Relaxed structures from a DFT study of one triplet O2 molecule in hydrogenated amorphous carbon (a-C:H) with 36% H (modelled as C96H54)

They can include metastable forms, forms that only their symmetry keeps from distorting, and reference structures, such as a clean host or a free molecule. Many lattices were held, and may come from another functional. Learned potentials proposed many of the starting structures, and made any amorphous part.

A cell of the film with one added O2 (96 C, 54 H and 2 O atoms, net moment 2 μB), relaxed in r2SCAN+rVV10:
152
Lattice="10.3738 -0.4074 0.0227 -0.4017 10.5563 0.1752 0.0237 0.1785 10.1646" pbc="T T T"
C 5.766 2.317 0.231
C 5.973 4.818 0.246
C 5.147 7.209 0.186
H 1.236 9.32 0.289
C 3.739 9.304 0.319
C 4.981 3.681 0.38
C 4.962 1.032 0.639
C 3.396 1.385 0.555
H 9.663 6.021 0.691
C 0.771 2.182 0.838
C 6.177 6.204 0.83
H 10.133 2.179 0.926
H 6.656 2.393 0.86
H 7.186 8.924 0.858
H 2.092 6.346 0.971
C 8.719 6.454 1.025
H 3.017 9.665 1.047
H 2.836 0.593 1.064
C 3.162 6.231 1.121
C 4.548 8.314 1.151
C 3.067 2.63 1.263
H 1.261 7.892 1.301
H 0.74 1.222 1.378
C 1.818 3.049 1.457
C 4.089 3.636 1.556
H 1.086 5.066 1.946
C 6.905 8.941 1.914
C 5.372 0.308 1.99
C 3.306 4.896 1.986
H 7.363 1.137 2.119
C 3.707 7.374 2.082
C 5.419 9.287 2.066
C 8.584 7.024 2.232
H -0.317 9.529 2.24
C 1.849 4.343 2.253
C 1.432 8.302 2.282
H 4.727 3.303 2.382
C 6.163 6.437 2.368
H 7.557 9.677 2.388
H 4.478 0.284 2.634
C 7.212 7.581 2.623
C 6.497 0.97 2.771
H 6.578 5.546 2.864
C 2.606 8.06 2.887
C 0.211 8.858 2.931
H 9.47 4.53 2.977
C 4.705 6.667 3.054
C 9.742 7.189 3.139
H 5.192 9.005 3.097
O 9.868 1.057 3.301
C 3.977 5.279 3.334
H 8.296 2.948 3.392
H 6.845 0.202 3.477
H 4.835 4.627 3.531
C 6.349 2.151 3.681
H 7.236 7.805 3.697
H 1.235 0.092 3.762
C 1.802 4.127 3.772
O 9.071 0.338 3.929
H 2.093 3.072 3.93
C -0.11 6.642 3.894
C 7.393 2.932 3.99
C 9.802 4.838 3.976
C 0.562 9.609 4.198
H -0.025 3.27 4.304
C 2.728 8.382 4.32
H 4.479 3.002 4.386
C 2.946 4.897 4.405
C 4.876 7.297 4.4
C 0.454 4.245 4.494
H 0.773 6.879 4.486
H 8.917 4.774 4.604
C 5.267 2.314 4.706
H -0.32 9.709 4.837
H 4.751 1.371 4.91
H 5.794 7.06 4.939
C 1.708 9.053 4.956
C 3.893 7.948 5.054
C 7.348 3.475 5.399
H 9.035 2.176 5.505
H 7.311 4.57 5.485
H 5.546 10.331 5.612
C 3.081 4.683 5.742
H 5.044 5.473 5.788
H 8.785 6.711 5.837
C 6.051 2.846 5.938
C 0.634 4.243 5.985
C 6.684 0.245 6.077
H 3.681 10.385 6.087
C 8.547 2.852 6.21
H 7.722 9.214 6.224
C 1.821 9.463 6.337
C 1.904 4.207 6.544
C 4.382 4.951 6.482
C 4.023 8.325 6.516
H 9.644 0.686 6.577
H 3.786 2.046 6.551
C 7.428 10.2 6.584
H 5.091 8.548 6.678
C 6.5 1.572 6.751
C 9.727 3.733 6.834
C 8.533 6.26 6.792
H -0.237 9.554 6.811
C 3.256 9.63 6.765
C 5.17 3.661 6.952
C 0.776 9.77 7.14
C 8.753 0.512 7.207
H 2.473 1.177 7.294
C 7.925 1.867 7.276
C 9.107 5.032 7.341
C 4.303 2.488 7.398
C 4.062 5.885 7.63
C 3.699 7.295 7.585
H 7.075 7.672 7.599
C 7.638 6.749 7.684
C 5.468 1.581 7.933
C 2.077 3.625 7.907
H 9.797 1.955 7.976
C 2.649 0.627 8.217
C 9.991 2.993 8.169
C 3.364 10.139 8.179
C 5.713 3.888 8.388
C 9.298 -0.089 8.528
C 4.998 0.288 8.507
C 3.35 2.988 8.495
C 1.017 10.321 8.53
C 0.987 3.218 8.598
C 8.639 4.852 8.597
H 8.953 9.379 8.55
C 7.732 2.374 8.717
C 3.377 7.682 8.847
C 6.226 2.543 8.916
C 4.025 5.467 8.919
C 7.601 5.888 8.925
C 0.363 0.638 9.08
C 8.817 3.454 9.085
C 6.438 4.973 9.134
C 4.347 4.033 9.173
C 2.999 9.04 9.235
H 8.55 0.004 9.323
C 2.736 1.746 9.3
H 0.918 8.244 9.251
H 8 1.556 9.388
C 1.461 9.178 9.439
C 1.177 2.042 9.516
H 5.642 7.852 9.478
C 4.99 0.096 9.829
C 3.847 6.631 9.876
H 7.539 7.754 9.938
H 0.257 0.184 10.072
H 9.026 3.41 10.156
C 7.585 6.711 10.264

A cell of the film with one added O2 (96 C, 54 H and 2 O atoms, net moment 2 μB), relaxed in r2SCAN+rVV10:
152
Lattice="10.3738 -0.4074 0.0227 -0.4017 10.5563 0.1752 0.0237 0.1785 10.1646" pbc="T T T"
C 5.777 2.338 0.22
C 5.976 4.838 0.218
C 5.142 7.229 0.168
C 3.748 9.328 0.313
H 1.261 9.357 0.302
C 4.989 3.702 0.364
C 4.984 1.05 0.634
C 3.412 1.407 0.563
H 9.641 5.978 0.624
H 6.669 2.422 0.847
C 6.172 6.224 0.797
H 7.215 8.92 0.833
C 0.775 2.21 0.856
H 10.144 2.228 0.932
H 2.088 6.38 0.962
C 8.707 6.427 0.962
H 3.029 9.693 1.043
H 2.853 0.621 1.082
C 3.159 6.263 1.11
C 4.554 8.335 1.14
C 3.08 2.66 1.259
H 1.233 7.958 1.308
H 0.733 1.258 1.415
C 1.833 3.08 1.452
C 4.101 3.67 1.545
H 1.095 5.099 1.914
C 6.934 8.932 1.889
C 5.421 0.313 1.977
C 3.312 4.931 1.972
C 5.45 9.293 2.045
H 7.419 1.149 2.105
C 3.7 7.407 2.073
C 1.858 4.382 2.233
C 8.579 6.969 2.179
C 6.158 6.449 2.341
C 1.4 8.322 2.308
H 9.993 9.091 2.347
H 4.741 3.343 2.373
H 7.592 9.663 2.365
H 4.54 0.293 2.632
C 7.23 7.566 2.59
C 6.557 0.961 2.759
H 6.556 5.547 2.832
H 9.479 4.416 2.93
C 2.583 8.076 2.894
C 4.702 6.702 3.039
C 0.15 8.791 2.976
C 9.735 7.087 3.074
H 5.227 9.013 3.078
C 3.977 5.316 3.327
H 8.372 2.855 3.428
H 6.912 0.186 3.455
H 4.833 4.665 3.532
C 6.396 2.136 3.676
C 1.82 4.171 3.747
H 7.274 7.782 3.666
C -0.109 6.543 3.821
H 2.163 3.142 3.89
C 9.802 4.747 3.924
O 2.761 0.825 3.979
C 7.449 2.892 3.997
H 0.053 3.189 4.291
C 2.689 8.377 4.33
H 4.515 3.001 4.355
C 2.944 4.945 4.395
H 0.772 6.785 4.415
C 4.873 7.345 4.377
C 0.349 9.373 4.361
H 0.251 10.463 4.364
C 0.472 4.195 4.469
H 8.915 4.704 4.548
C 5.305 2.322 4.689
O 2.111 1.431 4.863
H 4.792 1.384 4.899
H 5.793 7.12 4.917
C 3.881 7.982 5.043
H 9.901 8.611 5.02
C 1.645 9.002 5.002
C 7.383 3.467 5.391
H 9.059 2.161 5.506
H 7.353 4.563 5.454
H 5.57 10.345 5.595
C 3.087 4.705 5.73
H 5.052 5.494 5.774
H 8.772 6.681 5.777
C 6.075 2.857 5.924
C 0.646 4.236 5.968
C 6.709 0.257 6.061
H 3.641 10.399 6.072
C 8.57 2.846 6.208
H 7.751 9.23 6.202
C 1.804 9.438 6.363
H 3.793 2.054 6.536
C 1.912 4.221 6.532
C 4.39 4.968 6.467
C 4.021 8.347 6.506
H 9.673 0.701 6.596
C 7.458 10.215 6.563
C 6.516 1.581 6.743
C 8.526 6.251 6.744
H 5.089 8.575 6.663
C 9.741 3.731 6.822
C 3.243 9.641 6.762
C 5.179 3.674 6.934
H -0.248 9.541 6.866
C 8.771 0.522 7.209
C 0.768 9.771 7.172
H 2.47 1.195 7.298
C 7.94 1.873 7.274
C 9.111 5.035 7.31
C 4.311 2.498 7.382
H 7.055 7.665 7.526
C 4.065 5.903 7.618
C 7.627 6.747 7.627
C 3.702 7.314 7.574
C 5.477 1.594 7.919
C 2.083 3.637 7.902
H 9.807 1.97 7.987
C 2.65 0.646 8.22
C 10.001 3.009 8.168
C 3.363 10.157 8.175
C 5.715 3.901 8.37
C 9.3 -0.075 8.539
C 5.002 0.305 8.497
C 3.358 3 8.485
C 1.019 10.342 8.546
C 0.997 3.238 8.602
C 8.637 4.868 8.566
H 8.953 9.39 8.573
C 7.741 2.392 8.709
C 3.377 7.701 8.835
C 6.234 2.559 8.903
C 4.024 5.483 8.906
C 7.592 5.903 8.878
C 0.365 0.656 9.096
C 8.822 3.479 9.072
C 6.437 4.988 9.104
C 4.351 4.047 9.158
C 3.004 9.059 9.232
H 8.547 0.027 9.327
C 2.744 1.763 9.305
H 0.92 8.269 9.282
H 8.009 1.581 9.389
C 1.183 2.061 9.53
H 5.631 7.878 9.46
C 1.471 9.202 9.454
C 4.998 0.118 9.82
C 3.843 6.652 9.864
H 7.541 7.772 9.892
H 0.258 0.204 10.089
H 9.024 3.448 10.146
C 7.576 6.727 10.212

A cell of the film with one added O2 (96 C, 54 H and 2 O atoms, net moment 2 μB), relaxed in r2SCAN+rVV10:
152
Lattice="10.3738 -0.4074 0.0227 -0.4017 10.5563 0.1752 0.0237 0.1785 10.1646" pbc="T T T"
C 5.768 2.328 0.234
C 5.971 4.827 0.239
C 5.149 7.22 0.18
H 1.245 9.322 0.305
C 3.743 9.315 0.321
C 4.981 3.692 0.378
C 4.973 1.04 0.647
C 3.401 1.397 0.575
H 9.651 5.99 0.68
C 6.173 6.211 0.821
C 0.764 2.2 0.861
H 10.133 2.218 0.935
H 6.658 2.41 0.862
H 7.21 8.914 0.863
H 2.095 6.367 0.957
C 8.71 6.429 1.014
H 2.844 0.606 1.09
C 3.164 6.252 1.114
C 4.554 8.325 1.148
H 3.021 9.676 1.051
C 3.068 2.648 1.274
H 1.243 7.878 1.302
H 0.716 1.248 1.417
C 1.819 3.071 1.462
C 4.09 3.659 1.556
H 1.082 5.098 1.903
C 6.922 8.928 1.917
C 5.406 0.309 1.994
C 3.303 4.922 1.979
H 7.408 1.137 2.112
C 3.703 7.395 2.077
C 5.437 9.287 2.063
C 1.841 4.382 2.233
C 8.574 6.985 2.226
C 1.41 8.292 2.281
H 10.015 9.07 2.251
H 4.73 3.334 2.384
C 6.152 6.438 2.364
H 7.58 9.658 2.396
C 7.214 7.563 2.622
H 4.522 0.293 2.652
C 6.548 0.957 2.77
H 6.554 5.54 2.857
C 2.592 8.081 2.881
C 0.174 8.817 2.926
H 9.452 4.499 2.98
C 4.696 6.688 3.051
C 9.731 7.142 3.126
H 5.207 9.005 3.093
C 3.964 5.304 3.335
H 8.367 2.873 3.436
H 6.901 0.184 3.468
H 4.818 4.651 3.543
C 6.394 2.134 3.685
H 7.244 7.781 3.697
H 1.069 0.058 3.767
C 1.794 4.178 3.751
H 2.132 3.145 3.867
C -0.117 6.606 3.887
C 7.444 2.896 4.006
C 9.79 4.809 3.975
C 0.47 9.569 4.204
H 0.003 3.239 4.299
C 2.703 8.416 4.314
H 4.516 2.999 4.36
C 2.933 4.931 4.404
C 4.859 7.326 4.392
C 0.454 4.229 4.487
H 0.767 6.85 4.476
H 8.91 4.751 4.609
C 5.3 2.314 4.694
H 4.776 1.377 4.895
O 2.401 1.48 4.919
H 5.772 7.09 4.94
H 9.955 9.181 4.867
C 3.872 7.978 5.045
C 1.668 9.07 4.959
O 1.268 1.593 5.445
C 7.376 3.461 5.404
H 9.055 2.156 5.521
H 7.341 4.557 5.476
H 5.557 10.338 5.607
C 3.078 4.691 5.743
H 5.045 5.476 5.778
H 8.785 6.702 5.824
C 6.067 2.845 5.935
C 0.637 4.243 5.985
C 6.696 0.247 6.075
H 3.636 10.397 6.087
C 8.563 2.84 6.221
H 7.733 9.214 6.224
C 1.794 9.449 6.347
C 4.385 4.954 6.475
C 4.009 8.341 6.51
H 9.653 0.683 6.608
H 3.793 2.044 6.552
C 1.906 4.227 6.551
C 7.441 10.201 6.581
H 5.077 8.571 6.666
C 6.507 1.571 6.755
C 9.733 3.729 6.837
C 8.532 6.256 6.781
H -0.259 9.565 6.837
C 3.231 9.634 6.769
C 5.175 3.663 6.947
C 8.757 0.508 7.224
C 0.758 9.768 7.16
H 2.471 1.188 7.322
C 7.932 1.862 7.287
C 9.108 5.031 7.335
C 4.307 2.489 7.397
C 4.066 5.893 7.624
C 3.699 7.305 7.579
H 7.07 7.669 7.58
C 7.636 6.747 7.67
C 5.471 1.585 7.934
C 2.079 3.633 7.914
H 9.807 1.958 7.983
C 2.644 0.631 8.234
C 9.997 2.998 8.176
C 3.355 10.145 8.185
C 5.715 3.892 8.385
C 4.995 0.295 8.508
C 3.353 2.992 8.499
C 1.012 10.324 8.548
C 9.292 -0.089 8.551
C 0.991 3.227 8.609
C 8.637 4.855 8.591
H 8.947 9.377 8.581
C 7.735 2.378 8.723
C 3.38 7.691 8.842
C 6.228 2.548 8.918
C 4.028 5.475 8.913
C 7.598 5.891 8.914
C 0.36 0.641 9.101
C 8.818 3.461 9.086
C 6.437 4.978 9.127
C 4.349 4.04 9.17
C 3 9.046 9.24
H 8.543 0.01 9.344
C 2.737 1.751 9.318
H 0.919 8.246 9.269
H 8.002 1.564 9.4
C 1.175 2.049 9.536
H 5.645 7.865 9.474
C 1.463 9.181 9.453
C 4.991 0.107 9.831
C 3.851 6.643 9.87
H 7.547 7.757 9.93
H 0.259 0.189 10.094
H 9.024 3.425 10.159
C 7.582 6.712 10.252

A cell of the film with one added O2 (96 C, 54 H and 2 O atoms, net moment 2 μB), relaxed in r2SCAN+rVV10:
152
Lattice="10.3738 -0.4074 0.0227 -0.4017 10.5563 0.1752 0.0237 0.1785 10.1646" pbc="T T T"
C 5.127 7.242 0.148
C 5.741 2.354 0.187
C 5.939 4.85 0.2
C 4.95 3.714 0.335
C 3.736 9.341 0.286
H 1.291 9.49 0.295
C 3.377 1.417 0.524
C 4.951 1.066 0.602
H 9.636 6.037 0.649
C 0.734 2.227 0.815
H 6.634 2.439 0.811
C 6.149 6.232 0.789
H 7.192 8.945 0.83
H 10.109 2.259 0.888
H 2.822 0.624 1.037
H 2.077 6.399 0.954
C 8.693 6.467 0.984
H 3.025 9.705 1.023
C 3.144 6.279 1.094
C 4.54 8.348 1.115
C 3.045 2.665 1.228
H 1.234 7.936 1.256
H 0.674 1.274 1.369
C 1.797 3.087 1.419
C 4.066 3.675 1.517
C 5.38 0.336 1.95
C 3.283 4.937 1.948
H 1.064 5.104 1.901
C 6.902 8.96 1.883
C 3.688 7.419 2.049
C 5.417 9.315 2.027
H 7.375 1.175 2.069
C 1.827 4.382 2.209
C 8.561 7.035 2.193
C 1.404 8.344 2.238
H 10.013 9.131 2.2
H 4.71 3.347 2.34
C 6.134 6.464 2.332
H 7.558 9.69 2.364
H 4.494 0.318 2.605
C 7.194 7.595 2.588
C 6.515 0.99 2.727
H 6.542 5.569 2.825
C 2.579 8.115 2.844
H 9.448 4.562 2.927
C 0.173 8.888 2.883
C 4.676 6.709 3.023
C 9.721 7.21 3.097
H 5.186 9.036 3.058
C 3.948 5.319 3.3
H 6.874 0.221 3.426
H 8.315 2.928 3.375
H 4.805 4.669 3.5
C 6.35 2.168 3.637
H 1.162 0.152 3.692
C 1.779 4.158 3.727
H 7.217 7.814 3.664
H 2.082 3.105 3.88
C 9.781 4.862 3.927
C -0.126 6.666 3.852
C 7.397 2.938 3.954
C 0.5 9.67 4.144
H -0.049 3.284 4.245
H 4.476 3.037 4.318
C 2.688 8.449 4.279
C 0.426 4.26 4.442
C 2.914 4.934 4.367
H 0.755 6.904 4.446
C 4.839 7.345 4.367
C 5.255 2.344 4.649
H 8.895 4.8 4.553
H 4.729 1.406 4.849
H 9.986 9.342 4.804
H 5.751 7.107 4.917
C 1.665 9.119 4.913
C 3.853 8 5.015
C 7.336 3.492 5.355
H 7.307 4.587 5.434
H 9.006 2.174 5.457
H 5.528 10.365 5.549
C 3.049 4.714 5.703
H 5.009 5.509 5.745
H 8.717 6.72 5.77
C 6.029 2.874 5.89
C 0.601 4.26 5.939
C 6.665 0.276 6.018
H 3.645 10.428 6.056
C 8.524 2.86 6.163
H 7.706 9.247 6.152
C 1.781 9.506 6.303
C 4.349 4.986 6.442
H 9.629 0.719 6.547
H 3.759 2.072 6.505
C 1.873 4.223 6.501
C 3.989 8.371 6.477
C 7.414 10.232 6.515
H 5.057 8.601 6.634
C 6.473 1.597 6.705
C 8.469 6.273 6.728
C 3.218 9.671 6.731
C 9.689 3.747 6.783
H -0.27 9.568 6.8
C 5.14 3.693 6.906
C 0.744 9.787 7.125
C 8.729 0.536 7.161
C 7.897 1.887 7.233
H 2.44 1.212 7.259
C 9.029 5.037 7.269
C 4.276 2.515 7.352
C 3.686 7.338 7.549
C 4.032 5.927 7.591
C 7.597 6.78 7.634
H 7.047 7.712 7.554
C 5.44 1.612 7.886
H 9.761 1.982 7.938
C 2.046 3.625 7.852
C 9.958 3.02 8.126
C 3.332 10.177 8.147
C 2.616 0.664 8.183
C 5.679 3.922 8.342
O 0.982 6.479 8.264
C 9.263 -0.065 8.486
C 4.971 0.324 8.466
C 3.32 3.012 8.451
C 8.57 4.863 8.526
H 8.925 9.402 8.511
C 0.989 10.356 8.509
C 0.955 3.233 8.552
C 7.701 2.398 8.673
C 3.355 7.725 8.816
C 6.196 2.576 8.869
C 3.984 5.503 8.882
C 7.561 5.918 8.874
C 8.78 3.483 9.037
C 0.325 0.667 9.051
C 4.311 4.065 9.129
C 6.397 5.01 9.085
C 2.976 9.082 9.211
H 8.508 0.025 9.274
H 7.964 1.58 9.346
C 2.708 1.775 9.27
O 0.981 5.836 9.33
H 5.622 7.883 9.439
H 0.862 8.352 9.377
C 1.142 2.071 9.491
C 1.451 9.265 9.462
C 4.978 0.132 9.789
C 3.819 6.67 9.843
H 7.519 7.778 9.899
H 0.206 0.213 10.041
H 8.988 3.459 10.109
C 7.56 6.733 10.221

A cell of the film with one added O2 (96 C, 54 H and 2 O atoms, net moment 2 μB), relaxed in r2SCAN+rVV10:
152
Lattice="10.5787 -0.1327 0.0461 -0.1333 10.3757 0.0288 0.0463 0.0286 10.0844" pbc="T T T"
C 0.396 3.864 0.125
C 8.763 4.685 0.084
C 3.672 1.172 0.181
C 4.025 6.947 0.174
H 6.412 7.843 0.315
H 5.594 3.564 0.436
H 4.929 6.367 0.373
C 10.248 1.012 0.495
C 2.92 3.519 0.52
C 1.512 6.795 0.461
C 8.549 9.331 0.526
C 8.02 2.482 0.641
C 1.478 3.02 0.65
C 2.826 6.042 0.625
C 0.029 6.366 0.628
H 5.634 0.603 0.77
C 1.254 1.674 0.778
C 7.662 3.945 0.824
C 10.121 4.794 0.811
C 2.522 0.867 0.927
H 7.162 1.854 0.901
C 4.075 8.302 0.907
C 2.642 8.818 0.92
C 9.653 10.014 0.947
H 8.384 8.392 1.05
H 0.648 8.562 1.051
C 9.267 1.924 1.359
C 1.507 7.974 1.381
H 4.495 4.487 1.647
H 3.01 5.782 1.649
H 10.211 6.707 1.579
H 9.838 2.714 1.832
H 10.16 9.624 1.825
C 2.44 10.032 1.757
H 4.452 2.764 1.874
C 3.821 3.658 1.866
H 7.503 4.299 1.852
H 9.994 4.588 1.884
H 4.562 8.271 1.887
H 8.918 1.305 2.194
H 9.052 8.385 2.667
H 1.203 5.436 2.823
C 1.265 7.689 2.879
H 0.203 7.811 3.065
C 2.263 9.919 3.1
C 1.712 6.328 3.177
C 3.444 3.805 3.336
H 6.562 7.953 3.273
O 6.54 0.463 3.411
H 7.36 6.387 3.373
H 2.248 0.463 3.638
C 8.676 8.092 3.631
C 2.899 6.279 3.777
C 7.361 7.404 3.798
H 3.542 2.87 3.892
H 4.2 8.053 3.906
C 2.041 8.593 3.858
O 6.148 1.494 3.959
C 3.386 4.912 4.106
C 3.265 7.687 4.35
H 9.528 5.443 4.39
H 9.84 2.865 4.462
H 5.178 6.074 4.564
H 8.124 3.162 4.704
C 9.262 8.401 4.79
C 9.12 3.34 5.144
H 5.606 8.884 5.079
C 10.383 9.304 5.112
C 1.22 8.908 5.199
C 9.35 4.836 5.278
H 1.531 5.4 5.323
C 7.16 7.395 5.328
H 0.582 6.876 5.437
C 3.599 4.978 5.598
C 4.901 5.892 5.608
H 7.094 6.363 5.661
C 10.115 0.024 5.809
C 5.961 8.195 5.856
H 5.691 5.263 6.001
C 3.464 7.785 5.95
C 8.423 7.977 5.954
C 2.114 9.817 5.989
H 4.559 3.035 6.054
C 2.26 5.509 6.114
C 1.007 7.594 6.138
C 0.513 1.147 6.189
C 1.818 0.773 6.273
C 4.853 7.238 6.331
C 8.754 0.121 6.377
C 3.258 9.209 6.406
H 5.623 0.499 6.511
H 0.801 3.247 6.468
C 3.974 3.853 6.467
C 9.218 5.354 6.514
H 2.546 1.498 6.635
C 9.226 2.777 6.58
H 6.768 3.84 6.589
C 2.352 6.928 6.638
C 7.916 9.327 6.618
H 7.351 1.678 6.757
C 0.1 2.473 6.809
H 1.864 4.881 6.912
C 9.179 6.91 6.891
C 8.395 1.487 6.993
C 6.466 9.04 7.083
H 5.759 2.258 7.172
C -0.066 7.772 7.218
H 10.246 8.702 7.321
C 8.758 4.12 7.431
C 5.472 10.208 7.412
C 7.23 4.159 7.528
C 4.005 9.76 7.574
H 6.938 5.197 7.693
H 3.624 0.317 7.811
C 3.805 3.983 7.809
H 8.614 6.89 7.812
C 5.197 7.067 7.871
H 5.481 6.027 8.035
C 2.757 6.668 8.187
C 6.369 8.01 8.245
C 5.681 2.246 8.257
C 0.301 2.295 8.315
H 7.275 7.417 8.261
H 1.349 2.041 8.491
H 10.306 0.078 8.616
C 8.501 1.344 8.575
C 4.354 2.876 8.617
C 3.093 5.087 8.555
C 0.357 7.405 8.585
C 5.927 0.758 8.675
C 6.806 3.269 8.731
C 4.007 7.357 8.709
C 3.803 8.864 8.807
C 9.111 3.832 8.902
C 7.395 0.427 9.025
C 10.005 1.061 9.001
C 10.48 3.359 9.109
C 1.73 7.405 9.116
H 1.747 9.684 9.13
C 8.137 2.638 9.198
C 2.399 8.862 9.439
H 9.015 7.108 9.478
C 10.07 6.931 9.574
C 6.276 8.666 9.661
C 3.713 2.53 9.76
H 6.181 5.107 9.803
C 7.441 9.665 9.758
C 2.954 4.867 9.881
H 8.39 5.68 9.928
C 4.812 9.225 9.937
C 5.022 0.371 10.011
C 6.468 4.074 10.018

A cell of the film with one added O2 (96 C, 54 H and 2 O atoms, net moment 2 μB), relaxed in r2SCAN+rVV10:
152
Lattice="10.5787 -0.1327 0.0461 -0.1333 10.3757 0.0288 0.0463 0.0286 10.0844" pbc="T T T"
C 0.437 3.851 0.121
C 8.797 4.663 0.115
C 3.716 1.162 0.189
C 4.056 6.937 0.178
H 6.443 7.827 0.327
H 4.962 6.359 0.376
C 10.297 0.997 0.486
C 2.96 3.508 0.52
H 5.649 3.489 0.489
C 1.545 6.781 0.466
C 8.593 9.313 0.526
C 1.521 3.002 0.631
C 2.859 6.029 0.627
C 0.064 6.347 0.633
C 8.068 2.453 0.662
H 5.676 0.587 0.783
C 1.298 1.657 0.756
C 10.165 4.773 0.824
C 2.564 0.856 0.93
H 7.217 1.818 0.924
C 7.706 3.912 0.86
C 4.103 8.289 0.914
C 2.669 8.806 0.922
C 9.7 9.998 0.938
H 8.436 8.373 1.052
H 0.676 8.543 1.06
C 9.325 1.904 1.362
C 1.539 7.96 1.388
H 4.547 4.481 1.623
H 3.046 5.766 1.649
H 10.242 6.692 1.581
H 9.894 2.703 1.818
H 10.21 9.611 1.815
C 2.479 10.02 1.762
H 4.501 2.757 1.865
C 3.877 3.655 1.864
H 7.556 4.257 1.891
H 10.056 4.567 1.898
H 4.585 8.255 1.895
H 8.997 1.29 2.209
H 9.091 8.387 2.676
H 1.277 5.433 2.797
C 1.309 7.676 2.888
H 0.247 7.783 3.082
C 2.328 9.903 3.109
C 1.774 6.319 3.173
C 3.54 3.816 3.337
H 6.595 7.984 3.283
H 7.368 6.406 3.361
O 0.95 3.327 3.593
C 8.71 8.09 3.636
H 2.366 0.443 3.657
O 0.863 2.097 3.737
C 2.957 6.279 3.781
C 7.386 7.418 3.799
H 3.634 2.884 3.897
H 4.242 8.057 3.924
C 2.084 8.583 3.866
C 3.461 4.921 4.106
H 9.466 2.799 4.397
H 9.434 5.4 4.382
C 3.307 7.684 4.362
H 5.232 6.077 4.581
C 9.295 8.39 4.798
H 7.869 3.235 4.948
H 5.637 8.889 5.097
C 10.414 9.293 5.122
C 8.943 3.329 5.19
C 1.253 8.9 5.207
C 9.278 4.809 5.284
H 1.583 5.386 5.313
C 7.19 7.395 5.33
H 0.616 6.86 5.436
C 3.654 4.976 5.601
C 4.948 5.894 5.623
H 7.123 6.361 5.652
C 10.139 0.01 5.818
C 5.995 8.193 5.868
H 5.739 5.271 6.022
C 3.499 7.781 5.96
C 8.454 7.966 5.96
C 2.137 9.809 6.006
H 4.613 3.03 6.061
C 2.306 5.498 6.11
C 1.04 7.578 6.14
C 0.528 1.139 6.192
C 1.836 0.763 6.293
C 4.888 7.237 6.344
C 8.78 0.107 6.391
H 0.787 3.25 6.429
C 3.286 9.203 6.42
H 5.66 0.49 6.525
C 4.024 3.847 6.469
C 9.223 5.337 6.523
C 9.205 2.763 6.596
C 2.388 6.916 6.64
C 7.948 9.312 6.632
H 2.563 1.491 6.651
H 6.756 3.882 6.654
H 7.361 1.641 6.794
C 0.097 2.473 6.786
H 1.91 4.865 6.902
C 9.208 6.895 6.895
C 8.41 1.466 7.02
C 6.5 9.03 7.098
H 5.81 2.253 7.191
C -0.035 7.752 7.22
H 10.279 8.682 7.326
C 5.507 10.198 7.426
C 8.769 4.111 7.46
C 7.246 4.168 7.585
C 4.036 9.753 7.586
H 3.658 0.311 7.825
C 3.847 3.973 7.811
H 6.977 5.205 7.787
H 8.645 6.88 7.817
C 5.229 7.06 7.881
H 5.508 6.019 8.043
C 2.79 6.656 8.19
C 5.721 2.234 8.274
C 0.322 2.297 8.298
H 7.307 7.404 8.271
C 6.401 7.997 8.257
H 1.374 2.048 8.457
H 10.345 0.073 8.605
C 8.533 1.327 8.593
C 4.394 2.866 8.622
C 3.13 5.077 8.556
C 0.388 7.385 8.588
C 5.963 0.744 8.69
C 4.038 7.349 8.715
C 6.837 3.253 8.769
C 3.834 8.855 8.816
C 9.138 3.82 8.923
C 7.43 0.41 9.043
C 10.043 1.052 8.997
C 10.51 3.354 9.107
C 1.761 7.393 9.12
H 1.776 9.672 9.134
C 8.172 2.619 9.22
C 2.427 8.85 9.444
H 9.046 7.068 9.475
C 10.103 6.902 9.574
C 6.31 8.65 9.674
C 3.756 2.521 9.766
C 7.476 9.647 9.77
C 2.99 4.856 9.881
H 6.182 5.058 9.873
C 4.844 9.213 9.947
C 5.061 0.359 10.023
H 8.416 5.659 9.973
C 6.5 4.031 10.069
